Relaxed structures from a DFT study of interstitial vanadium inside the layer in free-standing monolayer 2H-WSe2

They can include metastable forms and reference structures, such as a clean host or a free molecule. Learned potentials proposed many of the starting structures, and made any amorphous part.

A slab (Se72VW36, charge -1), relaxed in r2SCAN+rVV10:
109
Lattice="19.7951 0 0 -9.8975 17.143 0 0 0 19" pbc="T T F"
Se -1.663 4.988 7.749
Se 1.656 5.003 7.745
Se -4.782 16.087 7.733
Se 4.803 16.103 7.738
Se 6.572 1.896 7.844
Se 9.895 1.906 7.832
Se 13.215 1.898 7.841
Se -0.024 2.176 7.812
Se 4.929 4.753 7.843
Se 8.24 4.753 7.841
Se 11.551 4.753 7.84
Se 14.86 4.757 7.84
Se 6.6 7.613 7.834
Se 9.896 7.606 7.833
Se 13.192 7.611 7.833
Se -3.325 7.688 7.83
Se -0.003 7.74 7.823
Se 3.325 7.693 7.832
Se -4.949 10.481 7.824
Se -1.644 10.506 7.823
Se 1.649 10.509 7.824
Se 4.954 10.491 7.825
Se 8.243 10.46 7.838
Se 11.553 10.456 7.837
Se -6.557 13.302 7.832
Se -3.254 13.292 7.824
Se 0.004 13.334 7.822
Se 3.265 13.303 7.825
Se 6.572 13.322 7.838
Se 9.896 13.287 7.821
Se -8.177 16.098 7.839
Se -1.614 16.179 7.833
Se 1.624 16.181 7.833
Se 3.191 1.834 7.916
Se 16.584 1.838 7.924
Se 8.206 16.151 7.873
W 9.901 0.001 9.5
W 1.271 0.76 9.5
V 18.477 0.784 9.499
W 4.916 2.843 9.5
W 8.239 2.843 9.5
W 11.55 2.845 9.5
W 14.866 2.847 9.499
W -1.649 3.253 9.499
W 1.612 3.287 9.5
W 6.584 5.709 9.5
W 9.896 5.706 9.5
W 13.206 5.71 9.5
W -3.306 5.798 9.499
W 3.303 5.8 9.5
W -0.003 5.869 9.5
W -1.661 8.633 9.5
W 1.657 8.635 9.5
W 4.969 8.605 9.5
W 8.248 8.554 9.5
W 11.546 8.553 9.5
W 14.828 8.598 9.5
W -6.578 11.412 9.5
W -3.288 11.414 9.5
W 0.002 11.447 9.5
W 3.294 11.422 9.5
W 6.583 11.423 9.5
W 9.899 11.404 9.5
W 8.263 14.197 9.5
W 11.552 14.172 9.5
W -4.862 14.254 9.5
W -1.629 14.267 9.5
W 1.635 14.271 9.5
W 4.873 14.269 9.5
W -6.305 16.847 9.5
W 6.337 16.885 9.499
W -3.266 17.107 9.5
W 3.271 17.112 9.5
Se 3.191 1.834 11.084
Se 16.584 1.838 11.074
Se 8.206 16.151 11.125
Se 6.572 1.896 11.157
Se 9.896 1.906 11.168
Se 13.216 1.898 11.158
Se -0.025 2.176 11.187
Se 4.929 4.754 11.158
Se 8.24 4.753 11.158
Se 11.551 4.753 11.159
Se 14.86 4.757 11.159
Se -1.663 4.988 11.25
Se 6.6 7.613 11.166
Se 9.896 7.607 11.166
Se 13.193 7.611 11.166
Se -3.325 7.688 11.169
Se -0.003 7.74 11.176
Se 3.325 7.694 11.168
Se -4.949 10.481 11.175
Se -1.644 10.506 11.176
Se 1.649 10.509 11.176
Se 4.954 10.491 11.175
Se 8.243 10.46 11.161
Se 11.553 10.456 11.162
Se -6.557 13.302 11.167
Se -3.254 13.292 11.175
Se 0.004 13.334 11.177
Se 3.266 13.303 11.175
Se 6.572 13.322 11.161
Se 9.896 13.288 11.178
Se -8.177 16.098 11.16
Se -1.614 16.179 11.166
Se 1.624 16.181 11.167
Se 1.656 5.003 11.255
Se -4.781 16.087 11.267
Se 4.804 16.103 11.261

A slab (Se72VW36, charge -1, net moment 2 μB), relaxed in r2SCAN+rVV10:
109
Lattice="19.7951 0 0 -9.8975 17.143 0 0 0 19" pbc="T T F"
Se -1.669 4.98 7.742
Se 1.654 5.001 7.74
Se -4.754 16.08 7.729
Se 4.783 16.108 7.738
Se 6.573 1.89 7.841
Se 9.893 1.911 7.834
Se 13.208 1.903 7.838
Se -0.021 2.14 7.823
Se 4.914 4.753 7.848
Se 8.23 4.754 7.842
Se 11.546 4.759 7.841
Se 14.858 4.761 7.841
Se 6.598 7.615 7.835
Se 9.892 7.611 7.834
Se 13.189 7.614 7.833
Se -3.32 7.686 7.829
Se -0.001 7.731 7.834
Se 3.32 7.7 7.827
Se -4.942 10.474 7.825
Se -1.639 10.503 7.819
Se 1.648 10.511 7.819
Se 4.952 10.491 7.826
Se 8.245 10.472 7.841
Se 11.549 10.466 7.841
Se -6.539 13.29 7.829
Se -3.244 13.288 7.827
Se 0.009 13.331 7.821
Se 3.264 13.303 7.825
Se 6.563 13.322 7.837
Se 9.899 13.321 7.827
Se -8.111 16.085 7.84
Se -1.602 16.175 7.83
Se 1.619 16.182 7.83
Se 3.185 1.829 7.919
Se 16.577 1.849 7.926
Se 8.151 16.149 7.856
W 9.904 0.003 9.5
W 1.307 0.743 9.5
V 18.445 0.759 9.499
W 4.915 2.831 9.5
W 8.235 2.844 9.5
W 11.548 2.85 9.5
W 14.858 2.851 9.5
W -1.643 3.25 9.499
W 1.614 3.284 9.5
W 6.576 5.712 9.5
W 9.889 5.709 9.5
W 13.203 5.715 9.5
W -3.298 5.798 9.5
W -0.013 5.842 9.5
W 3.275 5.817 9.5
W -1.662 8.637 9.5
W 1.665 8.644 9.5
W 4.965 8.605 9.5
W 8.246 8.562 9.5
W 11.543 8.559 9.5
W 14.829 8.592 9.5
W -6.569 11.408 9.5
W -3.28 11.407 9.5
W 0.005 11.445 9.5
W 3.29 11.422 9.5
W 6.58 11.427 9.5
W 9.898 11.428 9.5
W -4.857 14.248 9.5
W 8.237 14.212 9.5
W 11.59 14.171 9.5
W -1.617 14.268 9.5
W 1.636 14.273 9.5
W 4.872 14.27 9.5
W -6.261 16.863 9.5
W 6.307 16.902 9.5
W -3.25 17.093 9.5
W 3.258 17.117 9.5
Se 3.185 1.829 11.082
Se 16.577 1.849 11.072
Se 8.152 16.15 11.142
Se 6.574 1.89 11.159
Se 9.893 1.911 11.166
Se 13.209 1.903 11.162
Se -0.022 2.14 11.176
Se 4.914 4.753 11.151
Se 8.231 4.754 11.158
Se 11.546 4.759 11.159
Se 14.858 4.761 11.158
Se 6.598 7.615 11.165
Se 9.893 7.611 11.165
Se 13.189 7.614 11.167
Se -3.32 7.686 11.17
Se -0.001 7.73 11.165
Se 3.32 7.7 11.173
Se -4.942 10.474 11.175
Se -1.639 10.503 11.18
Se 1.648 10.511 11.181
Se 4.952 10.491 11.174
Se 8.245 10.472 11.159
Se 11.549 10.466 11.159
Se -6.539 13.29 11.17
Se -3.244 13.288 11.173
Se 0.009 13.331 11.178
Se 3.264 13.303 11.175
Se 6.564 13.322 11.163
Se 9.899 13.321 11.173
Se -8.111 16.085 11.16
Se -1.602 16.175 11.17
Se 1.619 16.182 11.17
Se -1.669 4.98 11.257
Se 1.654 5.001 11.26
Se -4.754 16.079 11.271
Se 4.783 16.108 11.262

A slab (Se72VW36, charge -1), relaxed in HSE06:
109
Lattice="19.7233 0 0 -9.8616 17.0809 0 0 0 19" pbc="T T F"
Se -4.76 16.02 7.74
Se 4.783 16.038 7.746
Se 6.547 1.884 7.847
Se 9.858 1.895 7.837
Se 13.165 1.887 7.845
Se -0.026 2.176 7.821
Se 4.91 4.731 7.847
Se 8.209 4.731 7.845
Se 11.508 4.732 7.844
Se 14.805 4.737 7.845
Se -1.659 4.976 7.756
Se 1.65 4.992 7.751
Se 6.575 7.581 7.838
Se 9.86 7.573 7.837
Se 13.144 7.579 7.837
Se -3.314 7.661 7.834
Se -0.003 7.714 7.826
Se 3.313 7.666 7.835
Se -4.931 10.439 7.828
Se 8.211 10.415 7.843
Se 11.512 10.412 7.842
Se -1.638 10.466 7.827
Se 1.643 10.469 7.827
Se 4.937 10.45 7.828
Se -6.535 13.248 7.838
Se -3.241 13.239 7.827
Se 9.859 13.228 7.824
Se 0.004 13.282 7.826
Se 3.252 13.251 7.828
Se 6.551 13.271 7.844
Se -8.143 16.032 7.849
Se -1.607 16.115 7.836
Se 1.617 16.118 7.836
Se 3.169 1.819 7.923
Se 16.523 1.826 7.931
Se 8.178 16.092 7.884
W 1.263 0.758 9.5
V 18.406 0.789 9.5
W 4.897 2.826 9.5
W 8.207 2.829 9.5
W 11.507 2.831 9.5
W 14.808 2.833 9.5
W -1.648 3.241 9.5
W 1.607 3.277 9.5
W 6.558 5.683 9.5
W 9.858 5.68 9.5
W 13.157 5.685 9.5
W -3.299 5.78 9.5
W 3.294 5.781 9.5
W -0.003 5.855 9.5
W 8.217 8.516 9.5
W 11.503 8.516 9.5
W -1.655 8.602 9.5
W 1.652 8.603 9.5
W 4.951 8.572 9.5
W 14.773 8.565 9.5
W -6.553 11.365 9.5
W -3.276 11.369 9.5
W 0.002 11.403 9.5
W 3.282 11.378 9.5
W 6.559 11.377 9.5
W 9.863 11.354 9.5
W 8.241 14.139 9.5
W 11.504 14.108 9.5
W -4.842 14.193 9.5
W -1.622 14.211 9.5
W 1.629 14.216 9.5
W 4.853 14.21 9.5
W -6.282 16.784 9.5
W 6.316 16.82 9.5
W -3.25 17.042 9.5
W 3.254 17.048 9.5
W 0.003 17.077 9.5
Se 3.17 1.819 11.077
Se 16.523 1.826 11.07
Se 8.178 16.092 11.117
Se 6.547 1.884 11.153
Se 9.858 1.895 11.164
Se 13.165 1.887 11.156
Se -0.026 2.176 11.179
Se 4.91 4.731 11.153
Se 8.209 4.731 11.156
Se 11.508 4.732 11.156
Se 14.805 4.737 11.155
Se -1.659 4.976 11.244
Se 1.65 4.992 11.249
Se 6.575 7.581 11.162
Se 9.86 7.573 11.164
Se 13.144 7.579 11.163
Se -3.314 7.661 11.167
Se -0.003 7.714 11.175
Se 3.313 7.666 11.165
Se -4.931 10.439 11.173
Se 8.211 10.415 11.158
Se 11.512 10.412 11.159
Se -1.638 10.466 11.174
Se 1.643 10.469 11.173
Se 4.937 10.45 11.172
Se -6.535 13.248 11.163
Se -3.241 13.239 11.173
Se 9.86 13.228 11.177
Se 0.004 13.282 11.174
Se 3.252 13.251 11.173
Se 6.551 13.271 11.156
Se -8.143 16.032 11.151
Se -1.608 16.115 11.164
Se 1.617 16.118 11.164
Se -4.76 16.02 11.26
Se 4.783 16.038 11.254

A slab (Se72VW36, charge -1, net moment 2 μB), relaxed in HSE06:
109
Lattice="19.7233 0 0 -9.8616 17.0809 0 0 0 19" pbc="T T F"
Se 0.003 2.138 7.702
Se -6.393 13.172 7.717
Se 6.388 13.167 7.712
Se 3.279 1.929 7.849
Se 6.57 1.894 7.843
Se 9.862 1.897 7.841
Se 13.154 1.893 7.842
Se 16.448 1.933 7.849
Se 8.22 4.739 7.839
Se 11.503 4.739 7.839
Se -1.66 4.823 7.838
Se 1.66 4.822 7.839
Se 4.937 4.753 7.836
Se 14.786 4.754 7.836
Se -3.282 7.605 7.828
Se -0.002 7.62 7.829
Se 3.279 7.604 7.827
Se 6.571 7.58 7.835
Se 9.861 7.585 7.843
Se 13.15 7.582 7.835
Se -4.888 10.396 7.837
Se -1.63 10.433 7.829
Se 1.625 10.432 7.83
Se 4.883 10.393 7.838
Se 8.198 10.423 7.845
Se 11.522 10.425 7.844
Se -3.227 13.266 7.833
Se -0.003 13.277 7.829
Se 3.22 13.263 7.833
Se -4.917 16.11 7.846
Se -1.638 16.132 7.836
Se 1.634 16.131 7.837
Se 4.912 16.104 7.848
Se 9.86 13.279 7.901
Se -8.219 16.14 7.9
Se 8.212 16.143 7.904
W 3.33 0.026 9.5
W 16.38 0.033 9.5
W 0.008 0.486 9.5
W 8.215 2.844 9.5
W 11.51 2.842 9.5
W -1.6 2.942 9.5
W 1.609 2.939 9.5
W 4.934 2.865 9.5
W 14.789 2.866 9.5
W -3.308 5.734 9.5
W 3.308 5.733 9.5
W 6.579 5.691 9.5
W 9.861 5.687 9.5
W 13.145 5.693 9.5
W -0.001 5.751 9.5
W -4.918 8.517 9.5
W -1.642 8.55 9.5
W 1.638 8.549 9.5
W 4.915 8.513 9.5
W 8.205 8.526 9.5
W 11.517 8.529 9.5
W 9.861 11.333 9.5
W -6.507 11.362 9.5
W -3.252 11.371 9.5
W -0.003 11.384 9.5
W 3.247 11.369 9.5
W 6.503 11.36 9.5
W -7.836 14.012 9.5
W 7.827 14 9.5
W 4.875 14.149 9.5
W -4.878 14.16 9.5
W -1.617 14.231 9.5
W 1.61 14.23 9.5
V 9.856 15.199 9.5
W -3.277 17.071 9.5
W -0.002 17.079 9.5
W 3.272 17.07 9.5
Se 9.859 13.279 11.099
Se -8.219 16.14 11.1
Se 8.212 16.143 11.096
Se 3.279 1.929 11.151
Se 6.57 1.894 11.157
Se 9.862 1.897 11.158
Se 13.154 1.893 11.157
Se 16.448 1.933 11.151
Se 8.22 4.739 11.161
Se 11.503 4.739 11.16
Se -1.66 4.823 11.162
Se 1.66 4.823 11.161
Se 4.937 4.753 11.164
Se 14.786 4.754 11.163
Se -3.283 7.605 11.172
Se -0.002 7.62 11.171
Se 3.279 7.604 11.173
Se 6.571 7.58 11.164
Se 9.861 7.585 11.156
Se 13.15 7.582 11.164
Se -4.888 10.396 11.163
Se -1.63 10.433 11.17
Se 1.625 10.432 11.17
Se 4.883 10.393 11.162
Se 8.198 10.422 11.155
Se 11.522 10.425 11.156
Se -3.227 13.266 11.166
Se -0.003 13.277 11.171
Se 3.22 13.263 11.167
Se -4.917 16.11 11.153
Se -1.638 16.132 11.163
Se 1.634 16.131 11.163
Se 4.912 16.104 11.152
Se 0.003 2.138 11.298
Se -6.393 13.172 11.283
Se 6.388 13.166 11.287

A slab (Se72VW36, charge -1, net moment 2 μB), relaxed in HSE06:
109
Lattice="19.7233 0 0 -9.8616 17.0809 0 0 0 19" pbc="T T F"
Se -1.661 4.973 7.749
Se 1.653 4.992 7.749
Se -4.736 16.016 7.738
Se 4.76 16.035 7.745
Se 6.55 1.883 7.845
Se 9.858 1.898 7.838
Se 13.161 1.889 7.843
Se -0.019 2.153 7.839
Se 4.902 4.732 7.85
Se 8.206 4.733 7.845
Se 11.509 4.735 7.844
Se 14.81 4.74 7.847
Se 6.575 7.581 7.838
Se 9.86 7.575 7.837
Se 13.144 7.581 7.837
Se -3.308 7.662 7.832
Se -0.004 7.706 7.835
Se 3.309 7.67 7.831
Se -4.925 10.434 7.827
Se 4.932 10.446 7.828
Se 8.214 10.42 7.844
Se 11.51 10.417 7.844
Se -1.634 10.466 7.822
Se 1.64 10.468 7.823
Se -6.521 13.238 7.836
Se -3.235 13.236 7.828
Se 3.247 13.247 7.829
Se 9.859 13.249 7.828
Se 0.005 13.28 7.825
Se 6.537 13.26 7.84
Se -8.086 16.018 7.847
Se -1.598 16.113 7.833
Se 1.61 16.117 7.832
Se 3.169 1.815 7.924
Se 16.514 1.829 7.931
Se 8.12 16.071 7.871
W 1.303 0.74 9.5
V 18.371 0.751 9.5
W 4.896 2.819 9.5
W 8.205 2.83 9.5
W 11.507 2.834 9.5
W 14.806 2.832 9.5
W -1.651 3.24 9.5
W 1.613 3.271 9.5
W 6.556 5.684 9.5
W 9.858 5.681 9.5
W 13.158 5.688 9.5
W -3.282 5.787 9.5
W -0.01 5.833 9.5
W 3.279 5.794 9.5
W 8.217 8.519 9.5
W 11.503 8.519 9.5
W -1.658 8.608 9.5
W 1.655 8.608 9.5
W 4.947 8.569 9.5
W 14.776 8.561 9.5
W -6.546 11.361 9.5
W -3.27 11.365 9.5
W 0.002 11.401 9.5
W 3.277 11.374 9.5
W 6.553 11.373 9.5
W 9.863 11.369 9.5
W 8.209 14.134 9.5
W 11.533 14.107 9.5
W -4.838 14.189 9.5
W -1.617 14.212 9.5
W 1.625 14.216 9.5
W 4.85 14.204 9.5
W -6.245 16.797 9.5
W 6.279 16.835 9.5
W -3.235 17.037 9.5
W 3.24 17.044 9.5
W 0.003 17.078 9.5
Se 3.169 1.815 11.076
Se 16.514 1.829 11.069
Se 4.902 4.732 11.15
Se 8.12 16.071 11.129
Se 6.55 1.883 11.155
Se 9.858 1.898 11.162
Se 13.161 1.889 11.157
Se -0.019 2.153 11.161
Se 8.206 4.733 11.155
Se 11.509 4.735 11.156
Se 14.81 4.74 11.153
Se 6.575 7.581 11.162
Se 9.859 7.575 11.163
Se 13.144 7.581 11.163
Se -3.308 7.662 11.168
Se -0.004 7.706 11.165
Se 3.309 7.67 11.169
Se -4.925 10.434 11.173
Se 4.932 10.445 11.172
Se 8.214 10.42 11.156
Se 11.51 10.417 11.156
Se -1.634 10.466 11.178
Se 1.64 10.468 11.177
Se -6.521 13.238 11.164
Se -3.235 13.236 11.172
Se 3.247 13.247 11.171
Se 9.859 13.249 11.172
Se 0.005 13.28 11.175
Se 6.537 13.26 11.16
Se -8.085 16.018 11.153
Se -1.598 16.113 11.167
Se 1.61 16.117 11.168
Se -1.661 4.973 11.251
Se 1.653 4.992 11.251
Se -4.736 16.016 11.262
Se 4.76 16.035 11.255

A slab (Se72VW36, charge -2, net moment 1 μB), relaxed in r2SCAN+rVV10:
109
Lattice="19.7951 0 0 -9.8975 17.143 0 0 0 19" pbc="T T F"
Se 0.002 2.109 7.676
Se -6.411 13.239 7.69
Se 6.412 13.237 7.693
Se 3.296 1.935 7.835
Se 6.595 1.908 7.837
Se 9.898 1.913 7.84
Se 13.201 1.908 7.837
Se 16.5 1.933 7.835
Se -1.668 4.815 7.849
Se 1.667 4.817 7.847
Se 4.955 4.772 7.836
Se 8.252 4.765 7.837
Se 11.544 4.765 7.837
Se 14.841 4.771 7.835
Se -3.285 7.63 7.813
Se 0 7.639 7.828
Se 3.287 7.63 7.817
Se 6.597 7.617 7.835
Se 9.898 7.63 7.839
Se 13.2 7.616 7.834
Se -4.906 10.435 7.844
Se 4.904 10.434 7.84
Se -1.631 10.467 7.826
Se 1.631 10.468 7.826
Se 8.224 10.479 7.845
Se 11.573 10.475 7.84
Se -3.235 13.315 7.833
Se 0.001 13.327 7.825
Se 3.236 13.315 7.834
Se -4.935 16.173 7.845
Se -1.643 16.196 7.837
Se 1.645 16.195 7.836
Se 4.936 16.174 7.844
Se 9.899 13.346 7.889
Se -8.244 16.192 7.896
Se 8.247 16.188 7.894
W 3.346 0.042 9.5
W 6.609 0.002 9.5
W 9.899 0.005 9.501
W 13.187 0.002 9.5
W 16.452 0.039 9.5
W 0.001 0.476 9.5
W -1.605 2.899 9.5
W 1.607 2.905 9.5
W 4.953 2.874 9.5
W 8.242 2.86 9.501
W 11.554 2.861 9.501
W 14.843 2.874 9.5
W 6.604 5.718 9.501
W 9.898 5.725 9.501
W 13.192 5.717 9.501
W -3.323 5.765 9.5
W 0.001 5.759 9.5
W 3.321 5.761 9.5
W -4.92 8.532 9.5
W 4.924 8.537 9.501
W -1.648 8.575 9.501
W 1.648 8.575 9.501
W 8.236 8.567 9.501
W 11.561 8.566 9.5
W -6.526 11.446 9.5
W -3.256 11.41 9.5
W 0 11.427 9.501
W 3.257 11.408 9.5
W 6.518 11.443 9.5
W 9.904 11.386 9.5
W -7.842 14.055 9.5
W 7.846 14.056 9.5
W -4.901 14.212 9.5
W 4.902 14.215 9.5
W -1.617 14.284 9.5
W 1.618 14.284 9.5
V 9.899 15.242 9.5
Se 9.899 13.346 11.11
Se -8.244 16.191 11.104
Se 8.247 16.188 11.105
Se 3.296 1.934 11.166
Se 6.595 1.907 11.164
Se 9.898 1.913 11.161
Se 13.201 1.908 11.164
Se 16.5 1.933 11.165
Se -1.668 4.814 11.151
Se 1.667 4.816 11.154
Se 4.955 4.771 11.165
Se 8.252 4.765 11.164
Se 11.544 4.765 11.165
Se 14.841 4.771 11.165
Se -3.285 7.63 11.188
Se 0 7.639 11.173
Se 3.287 7.63 11.184
Se 6.597 7.617 11.167
Se 9.898 7.63 11.162
Se 13.2 7.616 11.167
Se -4.907 10.435 11.156
Se 4.904 10.434 11.161
Se -1.631 10.468 11.175
Se 1.631 10.468 11.175
Se 8.224 10.48 11.156
Se 11.573 10.475 11.161
Se -3.235 13.315 11.167
Se 0.001 13.327 11.176
Se 3.237 13.315 11.167
Se -4.935 16.173 11.155
Se -1.644 16.196 11.164
Se 1.645 16.195 11.165
Se 4.936 16.174 11.156
Se 0.002 2.109 11.324
Se -6.411 13.239 11.31
Se 6.412 13.237 11.307

A slab (Se72VW36, charge -2, net moment 1 μB), relaxed in r2SCAN+rVV10:
109
Lattice="19.7951 0 0 -9.8975 17.143 0 0 0 19" pbc="T T F"
Se -1.671 4.993 7.743
Se 1.647 5.021 7.739
Se -4.774 16.071 7.726
Se 4.81 16.109 7.739
Se 6.568 1.88 7.843
Se 9.894 1.905 7.834
Se 13.217 1.9 7.84
Se -0.018 2.182 7.82
Se 8.224 4.746 7.843
Se 11.545 4.752 7.842
Se 14.858 4.758 7.841
Se 6.593 7.611 7.836
Se 9.89 7.602 7.836
Se 13.19 7.609 7.833
Se -3.323 7.691 7.829
Se -0.001 7.747 7.831
Se 3.32 7.712 7.825
Se -4.947 10.477 7.826
Se -1.641 10.509 7.821
Se 1.65 10.521 7.82
Se 4.955 10.498 7.827
Se 8.239 10.46 7.838
Se 11.551 10.453 7.839
Se -6.547 13.291 7.824
Se -3.247 13.291 7.829
Se 0.012 13.336 7.821
Se 3.272 13.31 7.825
Se 6.575 13.326 7.835
Se 9.901 13.288 7.827
Se -1.607 16.175 7.833
Se 1.631 16.183 7.833
Se 3.176 1.822 7.918
Se 16.587 1.842 7.926
Se 4.903 4.752 7.854
Se -8.165 16.086 7.861
Se 8.214 16.153 7.876
W 9.907 0 9.5
W 1.283 0.773 9.5
V 18.485 0.794 9.5
W 4.912 2.824 9.5
W 8.234 2.835 9.5
W 11.551 2.844 9.5
W 14.867 2.848 9.5
W -1.651 3.265 9.499
W 1.619 3.31 9.5
W 6.572 5.709 9.5
W 9.885 5.7 9.5
W 13.202 5.71 9.5
W -3.307 5.805 9.499
W 3.263 5.835 9.5
W -0.016 5.866 9.5
W 11.544 8.549 9.5
W -1.663 8.642 9.5
W 4.965 8.611 9.5
W 8.242 8.555 9.5
W 14.828 8.595 9.5
W 1.667 8.656 9.5
W -6.574 11.409 9.5
W -3.284 11.41 9.5
W 3.293 11.43 9.5
W 6.583 11.43 9.5
W 9.896 11.401 9.5
W 0.005 11.452 9.5
W 11.576 14.149 9.5
W -4.863 14.246 9.5
W 8.259 14.198 9.5
W -1.614 14.267 9.5
W 1.641 14.273 9.5
W 4.879 14.275 9.5
W -6.281 16.847 9.5
W 6.343 16.89 9.5
W -3.268 17.076 9.5
W 3.276 17.115 9.5
Se 3.176 1.823 11.083
Se 16.587 1.843 11.073
Se 4.903 4.752 11.146
Se -8.165 16.086 11.14
Se 8.215 16.154 11.124
Se 6.568 1.88 11.157
Se 9.894 1.905 11.166
Se 13.217 1.9 11.16
Se -0.019 2.183 11.18
Se 8.224 4.746 11.157
Se 11.545 4.752 11.158
Se 14.858 4.758 11.158
Se 6.593 7.611 11.164
Se 9.89 7.602 11.164
Se 13.19 7.609 11.166
Se -3.323 7.691 11.17
Se -0.002 7.747 11.168
Se 3.32 7.712 11.175
Se -4.947 10.477 11.174
Se -1.641 10.509 11.178
Se 1.65 10.521 11.18
Se 4.955 10.498 11.173
Se 8.239 10.46 11.162
Se 11.551 10.453 11.161
Se -6.547 13.291 11.175
Se -3.247 13.291 11.171
Se 0.012 13.336 11.179
Se 3.272 13.31 11.175
Se 6.575 13.327 11.165
Se 9.902 13.288 11.173
Se -1.607 16.175 11.167
Se 1.631 16.183 11.167
Se -1.671 4.993 11.256
Se 1.647 5.021 11.261
Se -4.774 16.071 11.274
Se 4.81 16.109 11.261

A slab (Se72VW36, charge -2, net moment 1 μB), relaxed in r2SCAN+rVV10:
109
Lattice="19.7951 0 0 -9.8975 17.143 0 0 0 19" pbc="T T F"
Se -6.444 13.248 7.741
Se 3.139 13.242 7.74
Se 3.288 1.901 7.84
Se 6.595 1.899 7.841
Se 9.903 1.899 7.842
Se 13.211 1.901 7.838
Se 0.019 2.113 7.758
Se 16.485 2.111 7.761
Se 1.673 4.826 7.832
Se 4.953 4.758 7.836
Se 8.249 4.756 7.835
Se 11.545 4.761 7.835
Se 14.825 4.826 7.832
Se -1.647 4.862 7.828
Se -3.295 7.644 7.825
Se -0.005 7.643 7.825
Se 3.299 7.626 7.826
Se 6.595 7.608 7.837
Se 9.903 7.611 7.839
Se 13.196 7.631 7.826
Se -4.909 10.444 7.826
Se 1.608 10.439 7.825
Se 4.907 10.45 7.838
Se -1.65 10.473 7.823
Se 8.251 10.45 7.829
Se 11.582 10.465 7.842
Se 6.497 13.239 7.796
Se -3.268 13.322 7.833
Se -0.032 13.322 7.833
Se 9.979 13.283 7.842
Se -4.958 16.183 7.84
Se -1.648 16.191 7.831
Se 1.664 16.184 7.84
Se 8.276 16.483 7.792
Se -8.311 16.121 7.933
Se 5.019 16.123 7.929
W 0.017 0.359 9.5
W 16.519 0.359 9.5
W 1.658 2.939 9.501
W 4.942 2.856 9.5
W 8.249 2.854 9.5
W 11.558 2.857 9.5
W 14.839 2.935 9.5
W -1.645 2.989 9.5
W 3.316 5.743 9.501
W 6.6 5.705 9.5
W 9.898 5.705 9.5
W 13.181 5.745 9.5
W -3.306 5.769 9.5
W 0.01 5.77 9.5
W -4.938 8.562 9.5
W -1.65 8.586 9.5
W 1.639 8.559 9.5
W 4.929 8.558 9.5
W 8.247 8.558 9.5
W 11.567 8.565 9.5
W 6.588 11.343 9.5
W -6.511 11.415 9.5
W -3.279 11.411 9.5
W -0.019 11.41 9.5
W 3.211 11.407 9.5
W 9.895 11.355 9.5
W -7.98 14.034 9.501
W 4.676 14.01 9.5
W -4.912 14.253 9.5
W -1.649 14.287 9.5
W 1.615 14.252 9.5
W 7.098 14.948 9.499
V 9.499 14.996 9.5
W -6.604 17.134 9.501
W -3.297 17.132 9.5
W 0.002 17.131 9.5
W 3.31 17.138 9.5
Se -8.311 16.121 11.068
Se 5.018 16.123 11.07
Se 3.289 1.901 11.161
Se 6.596 1.899 11.159
Se 9.904 1.899 11.158
Se 13.211 1.901 11.161
Se 0.019 2.113 11.243
Se 16.484 2.11 11.239
Se 1.673 4.826 11.169
Se 4.953 4.759 11.165
Se 8.249 4.756 11.165
Se 11.545 4.76 11.165
Se 14.825 4.826 11.167
Se -1.648 4.862 11.172
Se -3.295 7.644 11.175
Se -0.005 7.643 11.176
Se 3.299 7.626 11.175
Se 6.595 7.608 11.163
Se 9.903 7.611 11.162
Se 13.196 7.631 11.174
Se -4.909 10.444 11.175
Se 1.608 10.44 11.175
Se -1.65 10.474 11.177
Se 4.907 10.45 11.162
Se 8.25 10.45 11.171
Se 11.582 10.464 11.159
Se 6.498 13.24 11.203
Se -3.268 13.322 11.167
Se -0.032 13.322 11.167
Se 9.979 13.283 11.159
Se -4.958 16.184 11.161
Se -1.648 16.191 11.169
Se 1.665 16.184 11.159
Se 8.276 16.481 11.209
Se -6.444 13.248 11.26
Se 3.139 13.242 11.26
